Relaxed structures: Fm-3m PbS(100) on Fm-3m RbH(100)

5 cells of PbS(100) on 5 of RbH(100), with [03-1] along [01-3]; the film is strained by +0.3% and +0.3% in the plane and +0.1% along its normal. The learned potential PET-MAD placed the film on the substrate, for up to three pairs of terminations. DFT then relaxed up to 6 Å on each side of the interface, with the rest of the substrate held and the rest of the film rigid, and the same atoms of each slab alone.

The interface (35 H, 40 Pb, 35 Rb and 40 S atoms), relaxed in r2SCAN+rVV10:
150
Lattice="4.2148 8.4297 0 -8.4297 4.2148 0 0 0 56" pbc="T T F"
H -2.113 2.103 7.126
Rb -4.216 4.213 7.052
Rb -0.001 4.213 7.052
H -6.328 6.318 7.126
H -2.113 6.318 7.126
H 2.102 6.318 7.126
Rb -4.216 8.428 7.052
Rb -0.001 8.428 7.052
Rb 4.214 8.428 7.052
H -2.113 10.533 7.126
H -0.002 0.002 10.018
Rb -2.098 2.116 10.032
H -4.217 4.217 10.018
H -0.002 4.217 10.018
Rb -6.313 6.33 10.032
Rb -2.098 6.331 10.032
Rb 2.117 6.331 10.032
H -4.217 8.431 10.018
H -0.002 8.431 10.018
Rb -2.098 10.545 10.032
Rb 0 0 13.012
H -2.107 2.107 13.012
Rb -4.215 4.215 13.012
Rb 0 4.215 13.012
H -6.322 6.322 13.012
H -2.107 6.322 13.012
H 2.107 6.322 13.012
Rb -4.215 8.43 13.012
Rb 0 8.43 13.012
H -2.107 10.537 13.012
H 0 0 15.993
Rb -2.107 2.107 15.993
H -4.215 4.215 15.993
H 0 4.215 15.993
Rb -6.322 6.322 15.993
Rb -2.107 6.322 15.993
Rb 2.107 6.322 15.993
H -4.215 8.43 15.993
H 0 8.43 15.993
Rb -2.107 10.537 15.993
Rb 0 0 18.973
H -2.107 2.107 18.973
Rb -4.215 4.215 18.973
Rb 0 4.215 18.973
H -6.322 6.322 18.973
H -2.107 6.322 18.973
H 2.107 6.322 18.973
Rb -4.215 8.43 18.973
Rb 0 8.43 18.973
H -2.107 10.537 18.973
Rb -2.095 2.141 21.925
H -4.279 4.183 21.944
H 0.022 4.204 21.894
Rb -2.109 6.301 21.876
Rb 2.064 6.323 21.941
H -0.005 8.475 21.932
Rb -2.083 10.516 21.903
Rb -6.301 6.357 21.96
H -4.194 8.503 21.951
H -4.173 12.599 21.997
H -2.111 6.371 24.587
H -2.133 2.183 24.744
H -6.289 6.333 24.842
H 2.075 6.327 24.842
Rb -0.109 0.058 24.918
Rb -0.021 4.214 24.979
Rb -4.173 4.347 24.994
Rb 0.083 8.347 24.968
Rb -4.232 8.449 24.97
H -1.979 10.261 25.757
Pb -1.786 9.87 27.876
S -2.087 6.676 28.15
S 0.448 3.323 28.248
S -5.437 4.187 28.206
Pb 0.928 6.378 28.188
Pb -5.085 7.084 28.245
S 1.323 9.195 28.185
S -4.592 10.079 28.166
Pb -2.448 3.804 28.257
Pb -0.026 0.488 28.382
S -2.494 3.769 30.994
S 0.885 6.303 30.97
Pb -2.064 6.794 30.957
S -5.036 7.133 30.991
Pb 1.202 9.26 31.035
Pb -4.557 10.07 31.034
S 0.025 0.403 31.071
Pb 0.456 3.394 31.091
Pb -5.445 4.133 31.071
S -1.668 9.686 31.136
Pb 0.027 0.397 34.098
S 0.449 3.348 34.098
Pb -2.502 3.769 34.098
S -5.452 4.191 34.098
Pb 0.87 6.298 34.098
S -2.08 6.72 34.098
Pb -5.03 7.141 34.098
S 1.292 9.249 34.098
Pb -1.659 9.67 34.098
S -4.609 10.091 34.098
S 0.027 0.397 37.075
Pb 0.449 3.348 37.075
S -2.502 3.769 37.075
Pb -5.452 4.191 37.075
S 0.87 6.298 37.075
Pb -2.08 6.72 37.075
S -5.03 7.141 37.075
Pb 1.292 9.249 37.075
S -1.659 9.67 37.075
Pb -4.609 10.091 37.075
Pb 0.027 0.397 40.051
S 0.449 3.348 40.051
Pb -2.502 3.769 40.051
S -5.452 4.191 40.051
Pb 0.87 6.298 40.051
S -2.08 6.72 40.051
Pb -5.03 7.141 40.051
S 1.292 9.249 40.051
Pb -1.659 9.67 40.051
S -4.609 10.091 40.051
S 0.027 0.397 43.028
Pb 0.449 3.348 43.028
S -2.502 3.769 43.028
Pb -5.452 4.191 43.028
S 0.87 6.298 43.028
Pb -2.08 6.72 43.028
S -5.03 7.141 43.028
Pb 1.292 9.249 43.028
S -1.659 9.67 43.028
Pb -4.609 10.091 43.028
Pb 0.032 0.395 46.138
Pb -2.497 3.766 46.138
Pb 0.875 6.295 46.138
Pb -5.026 7.138 46.138
Pb -1.654 9.667 46.138
S 0.456 3.343 46.178
S -5.445 4.186 46.178
S -2.073 6.715 46.178
S 1.299 9.244 46.178
S -4.602 10.087 46.178
S 0.038 0.394 48.908
Pb 0.448 3.339 48.949
S -2.491 3.766 48.908
Pb -5.452 4.182 48.949
S 0.881 6.295 48.908
Pb -2.081 6.711 48.949
S -5.02 7.138 48.908
Pb 1.291 9.24 48.949
S -1.648 9.666 48.908
Pb -4.609 10.083 48.949

The strained slab of Fm-3m PbS(100) alone (40 Pb and 40 S atoms), relaxed in r2SCAN+rVV10:
80
Lattice="4.2148 8.4297 0 -8.4297 4.2148 0 0 0 34.56" pbc="T T F"
Pb 0.005 0.402 6.92
S 0.454 3.369 6.944
Pb -2.523 3.774 6.921
S -5.446 4.213 6.944
Pb 0.848 6.303 6.92
S -2.075 6.742 6.944
Pb -5.052 7.146 6.92
S 1.297 9.271 6.943
Pb -1.681 9.675 6.921
S -4.604 10.114 6.944
S 0.023 0.413 9.699
Pb 0.441 3.361 9.731
S -2.506 3.785 9.7
Pb -5.461 4.205 9.731
S 0.866 6.314 9.7
Pb -2.088 6.734 9.73
S -5.034 7.157 9.699
Pb 1.283 9.262 9.73
S -1.662 9.686 9.7
Pb -4.617 10.105 9.731
Pb 0.016 0.416 12.817
S 0.437 3.366 12.817
Pb -2.513 3.788 12.817
S -5.463 4.209 12.817
Pb 0.859 6.316 12.817
S -2.092 6.738 12.817
Pb -5.042 7.159 12.817
S 1.28 9.267 12.817
Pb -1.67 9.688 12.817
S -4.621 10.11 12.817
S 0.016 0.416 15.793
Pb 0.437 3.366 15.793
S -2.513 3.788 15.793
Pb -5.463 4.209 15.793
S 0.859 6.316 15.793
Pb -2.092 6.738 15.793
S -5.042 7.159 15.793
Pb 1.28 9.267 15.793
S -1.67 9.688 15.793
Pb -4.621 10.11 15.793
Pb 0.016 0.416 18.77
S 0.437 3.366 18.77
Pb -2.513 3.788 18.77
S -5.463 4.209 18.77
Pb 0.859 6.316 18.77
S -2.092 6.738 18.77
Pb -5.042 7.159 18.77
S 1.28 9.267 18.77
Pb -1.67 9.688 18.77
S -4.621 10.11 18.77
S 0.016 0.416 21.746
Pb 0.437 3.366 21.746
S -2.513 3.788 21.746
Pb -5.463 4.209 21.746
S 0.859 6.316 21.746
Pb -2.092 6.738 21.746
S -5.042 7.159 21.746
Pb 1.28 9.267 21.746
S -1.67 9.688 21.746
Pb -4.621 10.11 21.746
Pb 0.02 0.413 24.856
S 0.444 3.361 24.897
Pb -2.509 3.785 24.856
S -5.457 4.204 24.897
Pb 0.863 6.314 24.856
S -2.085 6.733 24.897
Pb -5.037 7.156 24.856
S 1.287 9.262 24.897
Pb -1.665 9.685 24.856
S -4.614 10.105 24.897
S 0.026 0.412 27.627
S -2.503 3.784 27.627
S 0.869 6.313 27.627
S -5.032 7.156 27.627
S -1.66 9.685 27.627
Pb 0.437 3.357 27.668
Pb -5.464 4.2 27.668
Pb -2.092 6.729 27.668
Pb 1.28 9.258 27.668
Pb -4.621 10.101 27.668
